Relaxed structures: amorphous Nb63Si24La13 oxide

A learned potential made each cell by melting and quenching, and DFT then relaxed it at 0 K.

A cell of the glass, with its volume free (La4Nb20O70Si7), relaxed in r2SCAN+rVV10:
101
Lattice="11.5822 0 0 0 11.5822 0 0 0 11.5822" pbc="T T T"
O 8.467 7.108 0.019
O 5.125 5.656 0.238
Nb 1.084 6.075 0.17
Nb 5.452 9.907 0.405
Nb 9.244 4.772 0.515
O 2.74 7.492 0.646
O 10.163 3.224 0.671
O 7.231 9.355 0.794
O 4.582 11.523 0.848
O 10.348 10.397 0.926
O 7.381 4.569 1.044
O 11.494 8.128 0.956
O 1.564 10.345 1.089
Si 8.05 7.997 1.288
O 4.603 8.93 1.746
Nb 5.857 5.652 1.892
O 0.828 6.086 2.091
Si 3.47 7.785 2.082
O 9.707 5.846 2.155
O 6.974 7.131 2.188
O 9.258 8.444 2.316
O 4.256 6.514 2.669
Nb 10.929 7.105 2.739
Nb 10.129 10.424 2.733
Nb 1.596 10.259 2.927
O 2.365 8.476 3.029
O 8.392 11.312 2.954
O 0.067 11.529 3.022
O 5.718 4.31 3.292
O 11.538 9.103 3.304
O 3.124 11.092 3.712
O 6.004 9.849 4.122
O 10.923 6.717 4.564
O 9.392 9.755 4.598
Nb 7.565 10.825 4.586
O 7.409 3.003 5.048
O 6.177 0.522 5.068
Nb 5.849 3.999 5.128
Nb 4.542 10.776 5.102
O 3.833 3.842 5.326
O 3.262 9.208 5.424
O 11.435 10.983 5.664
O 8.571 0.52 5.803
O 1.713 1.742 5.893
O 6.414 5.481 6.076
O 1.844 6.759 6.135
O 3.871 0.558 6.174
O 0.175 8.631 6.258
O 7.764 9.688 6.316
Nb 10.052 9.654 6.374
Nb 3.51 2.397 6.479
O 0.221 4.585 6.541
Nb 11.158 6.501 6.538
Nb 7.406 1.742 6.609
Nb 2.098 8.546 6.626
O 5.548 2.632 6.673
Nb 0.522 0.683 6.806
O 10.771 1.96 6.791
O 5.221 10.138 6.792
O 5.957 7.762 7.057
O 9.653 7.968 7.098
O 9.615 5.467 7.247
Si 6.48 9.256 7.236
Nb 10.362 3.695 7.539
Si 6.114 6.236 7.529
O 1.823 10.467 7.472
O 8.476 2.921 7.589
O 10.264 10.837 7.947
La 2.432 5.349 7.978
O 6.859 0.615 8.097
O 2.982 3.059 8.061
O 4.821 5.514 8.176
O 0.268 6.702 8.233
O 3.007 8.071 8.264
O 7.264 6.158 8.644
O 1.176 0.882 8.7
O 6.991 9.585 8.751
Si 2.174 11.166 8.919
O 11.192 3.6 9.124
O 3.674 0.138 9.171
Si 7.09 11.136 9.291
La 9.443 6.883 9.43
Si 10.035 10.778 9.58
O 8.574 11.363 9.906
O 10.269 9.215 10.024
O 2.681 6.185 10.132
O 1.892 10.032 10.078
La 6.344 4.551 10.201
Nb 2.86 8.044 10.189
O 8.709 4.68 10.291
O 5.255 2.49 10.534
O 0.953 7.882 10.457
O 6.027 11.263 10.491
O 11.187 11.488 10.459
O 4.539 8.909 10.664
Nb 4.24 1.027 10.814
La 0.387 2.279 10.967
O 10.875 5.84 11.23
O 2.586 1.584 11.292
Nb 0.204 9.537 11.382
O 1.482 4.335 11.565

A cell of the glass, with its volume free (La4Nb20O72Si8), relaxed in r2SCAN+rVV10:
104
Lattice="11.5395 0 0 0 11.5395 0 0 0 11.5395" pbc="T T T"
O 8.079 4.835 0.018
O 3.515 1.112 0.109
O 5.478 6.044 0.34
O 3.832 4.075 0.491
O 5.946 1.787 0.55
Nb 2.348 2.976 0.715
Si 5.554 9.427 0.832
O 8.369 2.589 1.028
O 1.257 4.489 1.116
Nb 7.41 0.727 1.24
O 4.014 9.184 1.257
O 5.872 10.937 1.379
O 3.211 6.557 1.517
O 6.702 8.485 1.524
Nb 2.109 8.355 1.592
O 1.586 10.083 1.59
O 10.165 4.792 1.686
Nb 4.748 5.451 1.986
O 0.57 7.244 2.041
O 2.14 1.902 2.179
Nb 8.171 4.512 2.163
O 8.027 6.451 2.203
O 6.359 4.25 2.251
La 3.344 11.474 2.281
Nb 0.133 5.445 2.41
Si 6.971 7.53 2.834
O 8.221 0.24 2.855
O 5.574 6.75 3.128
O 3.85 4.155 3.178
O 2.628 8.593 3.522
O 1.107 4.316 3.696
O 8.664 4.243 3.913
O 10.69 5.947 4.096
O 7.524 8.346 4.084
O 10.449 9.916 4.284
O 10.711 1.129 4.362
Nb 9.341 11.289 4.409
O 4.389 11.252 4.544
Nb 2.658 4.292 4.641
O 3.277 6.162 4.748
Nb 2.907 7.943 5.217
O 2.935 2.552 5.424
Nb 9.661 5.154 5.424
O 8.453 1.509 5.467
O 7.872 10.497 5.574
O 10.745 3.534 5.671
O 1.099 7.517 5.842
O 4.68 8.657 5.761
O 8.307 6.506 5.868
Nb 7.942 8.495 6.015
Nb 10.68 1.767 6.139
O 2.482 9.772 6.135
Nb 4.293 10.641 6.221
O 1.838 4.839 6.358
O 0.942 1.158 6.534
O 9.982 11.412 6.494
O 8.355 4.145 6.645
O 5.821 6.387 6.564
O 9.59 8.604 6.602
La 0.118 9.686 6.623
Si 2.457 1.77 6.769
Nb 7.77 0.601 6.946
O 10.807 5.807 6.971
O 3.433 0.547 7.115
O 6.024 11.073 7.144
Nb 1.015 6.198 7.346
Nb 7.243 5.381 7.406
O 3.128 7.081 7.394
O 6.578 1.922 7.633
O 6.884 8.608 7.6
Nb 4.877 7.616 7.675
O 9.361 1.936 7.794
O 2.506 2.766 8.032
O 5.93 4.319 8.341
O 4.642 9.468 8.371
O 11.527 2.867 8.463
O 0.795 7.719 8.573
O 8.073 11.221 8.643
O 8.086 6.143 8.793
Si 6.153 2.834 8.892
O 10.749 9.628 8.893
Si 1.424 3.405 9.035
O 1.575 5.036 9.054
Nb 6.345 10.136 9.115
Si 10.234 2.153 9.159
O 5.209 6.872 9.331
O 4.814 2.436 9.717
O 10.44 0.688 9.809
O 7.364 2.747 9.979
O 8.046 9.264 9.959
O 5.626 0.069 10.067
Nb 9.547 10.521 10.063
O 9.81 3.17 10.336
Nb 11.505 8.233 10.26
O 1.569 2.778 10.514
La 3.403 6.118 10.64
O 10.329 6.992 10.581
La 7.475 7.011 10.848
O 5.75 9.127 10.794
Si 4.922 1.326 10.899
Si 8.385 3.345 11.068
O 1.694 7.92 11.203
O 10.564 9.616 11.36
O 8.363 11.497 11.5

A cell of the glass, with its volume free (La4Nb20O72Si8), relaxed in r2SCAN+rVV10:
104
Lattice="11.612 0 0 0 11.612 0 0 0 11.612" pbc="T T T"
Nb 11.609 11.241 0.046
O 0.619 9.233 0.069
O 5.181 7.389 0.249
Nb 6.89 6.736 0.519
Nb 1.932 7.888 0.57
O 8.615 0.985 0.717
O 1.479 4.161 0.681
O 1.658 0.126 0.797
O 6.302 5.028 1.139
O 3.209 9.331 1.11
Si 5.4 3.693 1.271
O 2.782 6.348 1.456
Nb 3.312 11.144 1.473
O 9.779 3.298 1.602
O 5.012 0.331 1.845
Si 2.516 4.782 1.793
O 10.779 11.32 1.904
O 3.913 3.898 1.961
O 7.492 7.573 2.081
O 0.853 7.827 2.158
O 8.308 10.063 2.226
O 6.193 2.717 2.304
Nb 9.059 0.2 2.358
O 9.967 8.08 2.672
Si 5.808 1.276 2.946
Si 8.465 8.593 2.893
O 1.778 4.498 3.202
O 2.696 11.274 3.229
O 7.181 0.518 3.39
La 11.22 3.448 3.516
O 9.421 1.559 3.755
Nb 11.576 7.463 3.758
O 1.326 1.842 3.946
O 10.995 5.789 3.953
O 4.808 1.539 4.171
O 7.894 8.584 4.426
Si 1.846 0.395 4.486
O 1.878 7.436 4.515
O 5.064 8.441 4.511
O 4.128 5.536 4.583
La 3.221 3.281 4.664
O 9.571 10.812 4.769
O 0.631 10.987 4.778
Nb 3.643 7.196 4.954
O 11.049 8.654 5.143
Nb 8.31 0.829 5.257
Si 10.944 10.258 5.405
Nb 6.525 9.118 5.585
O 2.822 0.69 5.736
O 7.081 2.001 5.762
O 6.99 10.948 5.812
O 10.829 3.533 5.871
La 5.058 0.797 6.463
O 4.837 3.321 6.484
O 9.423 1.283 6.749
O 4.682 9.931 6.69
O 3.8 7.352 6.825
O 2.209 3.496 6.974
O 11.037 10.445 7.036
O 6.899 8.216 7.093
O 1.872 8.961 7.283
Nb 10.197 2.897 7.402
Nb 3.725 8.941 7.868
Nb 5.184 3.904 8.144
O 6.938 4.633 8.234
O 9.518 4.427 8.342
O 0.037 2.481 8.415
Nb 0.524 9.754 8.406
O 4.343 5.526 8.533
Nb 1.937 2.981 8.641
O 6.226 2.178 8.743
O 4.532 0.186 8.774
O 2.073 1.067 9.02
O 8.635 7.105 8.962
O 7.864 10.07 8.988
O 5.118 8.378 9.124
O 11.242 8.391 9.106
O 3.878 2.871 9.231
Nb 7.166 8.263 9.204
O 2.626 10.085 9.272
Nb 8.212 5.147 9.532
Si 3.117 11.6 9.567
O 9.083 1.187 9.653
O 1.503 4.533 9.679
O 0.24 11.058 9.779
O 6.481 6.315 10.052
Nb 5.369 1.458 10.214
Nb 4.359 6.431 10.294
O 2.762 7.492 10.447
Nb 8.378 11.339 10.355
O 8.168 3.582 10.621
O 6.574 0.184 10.834
O 10.847 4.147 10.871
O 7.578 8.492 11.036
O 3.736 0.327 11.062
Si 0.686 4.866 11.051
O 4.066 4.957 11.163
La 10.147 7.917 11.158
O 9.756 10.355 11.228
O 11.11 1.439 11.436
O 8.615 6.054 11.359
O 0.482 6.45 11.388
Nb 9.689 2.749 11.528
O 5.391 2.769 11.535

A cell of the glass, with its volume free (La4Nb20O70Si7), relaxed in r2SCAN+rVV10:
101
Lattice="11.4347 0 0 0 11.4347 0 0 0 11.4347" pbc="T T T"
O 7.931 2.229 0.226
O 6.956 4.728 0.178
O 6.74 11.365 0.326
O 5.06 2.454 0.41
Nb 8.499 6.478 0.561
Nb 5.038 4.45 0.677
O 9.998 7.458 0.701
O 5.602 8.882 0.667
O 3.169 9.465 0.709
O 4.925 6.387 0.815
Nb 0.66 7.222 0.784
O 8.08 9.433 0.85
O 2.494 7.029 1.016
Nb 7.889 3.527 1.572
O 0.592 9.113 1.56
Nb 8.574 0.084 1.684
O 9.08 4.961 1.684
Nb 4.156 7.844 1.722
Si 2.023 9.831 1.812
O 3.724 4.325 2.038
O 7.379 7.073 1.951
O 6.299 3.768 2.371
O 1.951 11.3 2.419
O 9.006 1.894 2.635
O 0.307 6.643 2.602
O 9.807 10.656 2.584
Nb 7.126 8.849 2.657
O 7.155 10.883 2.837
O 2.693 8.789 2.962
O 5.357 8.78 3.225
O 3.958 6.637 3.291
Si 3.471 5.102 3.442
O 10.647 3.638 3.528
O 0.049 1.176 3.755
Si 10.192 2.11 3.803
O 1.91 4.914 3.841
La 10.584 8.707 3.873
O 5.583 1.516 4.132
Nb 0.061 5.231 4.055
O 8.182 8.736 4.093
Nb 1.787 0.51 4.313
O 2.82 2.088 4.306
O 10.012 6.438 4.333
O 3.391 10.824 4.618
O 4.302 4.468 4.69
O 0.974 9.959 4.767
Nb 2.601 8.9 4.882
Nb 4.551 2.548 5.107
La 5.623 10.672 5.162
O 9.53 1.828 5.259
O 1.9 7.32 5.478
O 8.235 5.031 5.605
O 4.21 8.648 5.814
O 11.266 5.018 5.903
O 1.65 0.663 6.264
O 6.004 3.172 6.34
Nb 9.517 5.967 6.256
O 9.984 7.975 6.286
O 4.228 1.183 6.515
O 9.833 10.527 6.454
O 7.248 0.703 6.707
Nb 9.093 0.847 6.816
La 3.839 6.577 6.847
O 6.756 9.415 6.829
Si 2.887 0.585 7.331
Si 10.094 9.172 7.389
O 3.6 4.25 7.524
O 7.893 6.742 7.617
O 8.647 2.503 7.833
Nb 6.701 2.469 7.86
O 3.247 10.562 7.878
O 9.641 4.938 8.119
O 0.14 9.042 8.063
Nb 7.058 8.472 8.293
O 2.437 7.67 8.387
O 5.302 7.654 8.429
O 2.583 1.646 8.544
O 8.948 9.042 8.515
O 9.895 0.479 8.586
O 0.089 6.43 8.686
O 6.837 4.201 8.774
Si 0.893 7.835 8.874
O 5.107 2.304 9.027
Nb 3.2 3.38 9.018
Nb 8.066 5.525 9.102
O 1.395 3.982 9.275
O 7.295 1.169 9.442
Nb 11.163 4.785 9.652
La 3.783 9.265 9.659
O 6.54 9.653 9.799
Nb 9.22 1.476 10.02
O 10.374 2.93 10.065
O 7.596 7.03 10.27
O 4.373 0.02 10.421
O 4.004 4.365 10.497
O 9.334 5.251 10.533
O 0.963 8.165 10.465
Nb 5.669 1.203 10.665
O 0.345 5.541 11.238
O 9.583 0.287 11.403
Si 6.739 9.772 11.39

A cell of the glass, with its volume free (La4Nb20O72Si8), relaxed in r2SCAN+rVV10:
104
Lattice="11.4679 0 0 0 11.4679 0 0 0 11.4679" pbc="T T T"
O 3.411 9.027 0.023
O 7.833 9.16 0.029
Si 11.359 7.997 0.318
O 1.112 2.641 0.666
O 10.561 4.699 0.843
Si 6.683 8.331 0.832
Nb 4.309 10.69 0.784
O 2.051 4.794 1.12
O 4.972 5.524 1.173
O 0.048 0.36 1.304
O 5.61 9.385 1.43
O 0.002 8.112 1.894
Nb 0.226 3.984 1.964
O 7.234 7.353 2.013
O 3.82 0.169 2.416
Nb 3.635 5.152 2.425
O 10.692 2.54 2.639
O 3.328 3.381 3.002
O 2.834 6.592 3.123
Nb 11.226 0.757 3.197
O 9.577 0.037 3.259
O 1.37 10.908 3.367
O 0.239 5.094 3.551
O 8.264 4.946 3.673
Nb 7.079 6.446 3.698
La 1.303 8.239 3.653
Si 2.961 11.09 3.681
O 5.162 5.154 3.774
O 1.278 2.012 3.996
O 3.411 9.551 3.964
O 5.434 7.569 4.264
Nb 2.808 2.717 4.728
O 8.022 7.515 4.725
O 5.953 10.371 4.683
O 7.833 2.415 4.887
La 7.94 0.043 4.966
O 3.352 0.575 4.994
Nb 4.924 8.978 5.229
O 11.068 0.449 5.31
O 2.128 4.399 5.285
O 4.719 3.116 5.352
Nb 8.489 3.986 5.377
Si 5.197 4.664 5.374
O 10.408 3.364 5.502
Nb 11.453 4.963 5.472
O 6.735 5.149 5.648
O 0.656 9.489 5.702
O 9.415 9.792 5.738
O 9.877 5.861 5.758
O 1.049 6.768 5.866
Si 10.848 10.475 6.032
O 3.152 8.63 6.324
O 4.156 5.485 6.364
O 2.515 2.32 6.723
O 5.992 8.523 6.866
La 8.827 7.707 6.998
Nb 3.495 0.634 7.09
Nb 1.515 8.193 7.064
O 7.98 0.701 7.316
O 8.294 3.904 7.34
O 0.711 4.399 7.256
Nb 2.555 5.036 7.32
O 4.801 10.668 7.348
La 0.278 1.801 7.646
O 10.819 10.963 7.599
O 11.074 8.385 7.721
O 2.026 11.384 7.679
O 5.684 4.044 7.997
Si 5.417 9.359 8.147
O 2.248 6.691 8.207
O 7.291 6.549 8.393
O 4.306 1.55 8.582
O 10.028 6.116 8.578
O 3.14 4.114 8.819
Nb 7.385 4.821 8.755
Nb 8.279 1.388 8.949
O 9.883 2.226 8.966
O 4.258 8.603 8.965
O 1.557 9.068 8.967
O 6.628 9.738 9.144
O 9.174 9.176 9.157
Nb 11.097 9.726 9.152
Nb 5.005 3.049 9.425
O 6.835 2.442 9.644
O 0.06 0.097 9.77
O 1.532 2.22 9.827
Si 7.968 9.844 10.043
O 0.637 4.801 10.073
Nb 2.849 7.952 10.141
O 8.63 4.55 10.228
Nb 10.282 5.481 10.215
O 8.392 11.41 10.175
O 5.949 4.857 10.292
O 3.691 6.243 10.512
Nb 2.091 3.799 10.776
O 3.928 3.27 11.03
O 11.144 9.432 11.035
Si 5.192 6.006 11.112
O 1.259 7.416 11.088
O 6.018 7.385 11.149
O 5.306 0.173 11.224
Nb 1.001 0.809 11.237
O 10.136 7.066 11.227
O 2.561 11.42 11.426

A cell of the glass, with its volume free (La5Nb19O69Si7), relaxed in r2SCAN+rVV10:
100
Lattice="11.3617 0 0 0 11.3617 0 0 0 11.3617" pbc="T T T"
O 3.442 11.071 0.038
O 4.66 8.341 0.154
O 0.856 7.517 0.28
O 9.843 6.554 0.646
Nb 3.318 1.785 0.74
O 6.733 6.759 0.826
O 7.2 1.08 1.143
Nb 4.991 6.428 1.137
O 1.618 0.801 1.295
O 8.713 10.02 1.561
O 3.111 6.887 1.676
O 3.303 3.283 1.898
O 1.595 9.525 1.951
Nb 1.544 7.612 2.058
O 8.72 4.71 2.219
O 4.848 1.039 2.502
Nb 9.684 6.353 2.511
O 4.998 5.139 2.61
O 0.326 6.232 2.618
Nb 1.291 11.103 2.939
Nb 6.76 1.251 2.979
O 10.113 8.274 2.98
O 10.813 11.136 2.985
Si 3.828 4.152 3.197
O 7.098 2.992 3.367
O 7.862 6.694 3.353
Nb 9.272 9.951 3.367
O 5.271 8.12 3.485
O 8.131 0.171 3.615
O 2.098 1.359 3.734
O 3.542 10.47 3.781
O 2.636 4.883 3.943
O 2.267 7.833 4.016
Nb 8.049 4.609 4.051
Nb 3.872 1.17 4.247
O 4.354 3.009 4.275
O 9.878 5.422 4.297
O 8.027 8.912 4.509
Nb 3.768 8.807 4.643
Nb 6.627 7.428 4.691
O 1.238 10.316 4.746
O 5.858 0.65 4.795
La 0.851 5.637 4.926
O 6.744 5.509 5.105
O 8.652 3.452 5.452
O 10.149 10.093 5.483
O 4.778 7.143 5.642
O 5.276 9.685 5.816
Si 0.276 10.625 5.983
O 3.47 0.851 6.083
Si 6.116 11.032 6.107
O 0.334 0.894 6.244
O 7.653 10.707 6.43
O 3.038 8.769 6.524
O 7.104 7.852 6.6
Nb 8.858 8.82 6.565
O 9.936 7.351 6.666
O 0.187 4.172 6.778
O 1.076 6.768 6.977
Si 8.778 3.538 7.054
O 5.694 0.59 7.419
O 0.73 9.883 7.358
Nb 0.462 2.349 7.451
O 9.774 2.341 7.55
Nb 4.941 7.582 7.529
O 2.407 2.754 7.702
O 7.347 3.04 7.678
O 9.223 4.947 7.663
Nb 3.956 1.466 7.803
Nb 1.837 8.343 7.948
Nb 10.932 5.892 8.067
O 9.186 9.554 8.178
La 8.453 0.453 8.339
O 5.76 6.18 8.274
O 3.284 6.949 8.36
O 4.927 3.029 8.679
O 5.237 9.02 8.745
O 3.296 0.267 8.907
O 0.327 1.479 9.041
O 0.276 7.771 9.047
Si 6.523 3.151 9.088
O 0.727 5.036 9.196
La 3.085 4.647 9.363
O 9.695 6.469 9.492
O 2.542 9.232 9.548
O 6.995 1.724 9.799
O 6.965 4.311 10.041
La 7.402 6.479 9.991
Nb 4.388 9.726 10.408
La 1.25 11.177 10.399
O 8.771 11.33 10.541
O 2.542 2.547 10.676
Nb 10.584 7.75 10.688
O 8.7 8.565 10.73
O 6 10.807 10.665
O 4.489 5.479 11.05
Si 6.381 0.952 11.112
O 10.778 9.733 11.183
O 5.047 1.85 11.334
Si 9.128 10.021 11.342
